Relaxed crystal structures

Y(SH)2Cl (P21/m), relaxed in r2SCAN+rVV10:
{"group": "P2_1/m", "cell": {"a": 7.347, "b": 3.87, "c": 7.928, "beta": 102.98}, "sites": [["Y", "2e", 0.1304, 0.25, 0.2734], ["H", "2e", 0.2758, 0.25, 0.8475], ["H", "2e", 0.6486, 0.25, 0.3737], ["S", "2e", 0.1151, 0.25, 0.902], ["S", "2e", 0.8294, 0.25, 0.4577], ["Cl", "2e", 0.6138, 0.25, 0.7694]]}

CsY2CuS4 (Cmcm), relaxed in r2SCAN+rVV10:
{"group": "Cmcm", "cell": {"a": 3.983, "b": 13.959, "c": 13.774}, "sites": [["Cs", "4c", 0, 0.1051, 0.25], ["Y", "8f", 0, 0.3657, 0.0608], ["Cu", "4c", 0, 0.8309, 0.25], ["S", "4a", 0, 0, 0], ["S", "4c", 0, 0.4169, 0.25], ["S", "8f", 0, 0.2571, 0.6065]]}

Y4PtS2 (Cmcm), relaxed in r2SCAN+rVV10:
{"group": "Cmcm", "cell": {"a": 3.817, "b": 12.732, "c": 13.575}, "sites": [["Y", "4a", 0, 0, 0], ["Y", "4c", 0, 0.4464, 0.25], ["Y", "8f", 0, 0.2822, 0.6246], ["Pt", "4c", 0, 0.1093, 0.25], ["S", "8f", 0, 0.3616, 0.0615]]}

Y4PtS2 (R-3m), relaxed in r2SCAN+rVV10:
{"group": "R-3m", "cell": {"a": 3.838, "c": 39.657}, "sites": [["Pt", "3a", 0, 0, 0], ["Y", "6c", 0, 0, 0.377], ["Y", "6c", 0, 0, 0.1303], ["S", "6c", 0, 0, 0.2451]]}

Y2AgS (Cmcm), relaxed in r2SCAN+rVV10:
{"group": "Cmcm", "cell": {"a": 3.945, "b": 22.965, "c": 4.027}, "sites": [["Y", "4c", 0, 0.075, 0.25], ["Y", "4c", 0, 0.3121, 0.25], ["Ag", "4c", 0, 0.4578, 0.25], ["S", "4c", 0, 0.1938, 0.25]]}

Y2GaS (Cmcm), relaxed in r2SCAN+rVV10:
{"group": "Cmcm", "cell": {"a": 4.109, "b": 21.822, "c": 3.97}, "sites": [["Y", "4c", 0, 0.0686, 0.25], ["Y", "4c", 0, 0.3174, 0.25], ["Ga", "4c", 0, 0.4614, 0.25], ["S", "4c", 0, 0.1925, 0.25]]}

Y26S27 (Fm-3m), no spin, relaxed in r2SCAN+rVV10:
{"group": "Fm-3m", "cell": {"a": 16.517}, "sites": [["Y", "48h", 0, 0.1652, 0.1652], ["Y", "24e", 0.3361, 0, 0], ["Y", "32f", 0.3328, 0.3328, 0.3328], ["S", "4b", 0.5, 0.5, 0.5], ["S", "48i", 0.5, 0.167, 0.167], ["S", "24e", 0.1671, 0, 0], ["S", "32f", 0.1663, 0.1663, 0.1663]]}

YS (Fm-3m), no spin, relaxed in r2SCAN+rVV10:
{"group": "Fm-3m", "cell": {"a": 5.508}, "sites": [["Y", "4a", 0, 0, 0], ["S", "4b", 0.5, 0.5, 0.5]]}

Y3GaS2 (Cmcm), relaxed in r2SCAN+rVV10:
{"group": "Cmcm", "cell": {"a": 4.022, "b": 33.022, "c": 3.937}, "sites": [["Y", "4c", 0, 0.0461, 0.25], ["Y", "4c", 0, 0.2086, 0.25], ["Y", "4c", 0, 0.3781, 0.25], ["Ga", "4c", 0, 0.4745, 0.25], ["S", "4c", 0, 0.1277, 0.25], ["S", "4c", 0, 0.2926, 0.25]]}

Y2GaS (I41/amd), relaxed in r2SCAN+rVV10:
{"group": "I4_1/amd", "origin": 1, "cell": {"a": 5.711, "c": 11.359}, "sites": [["Ga", "4a", 0, 0, 0], ["S", "4b", 0, 0, 0.5], ["Y", "8e", 0, 0, 0.2592]]}
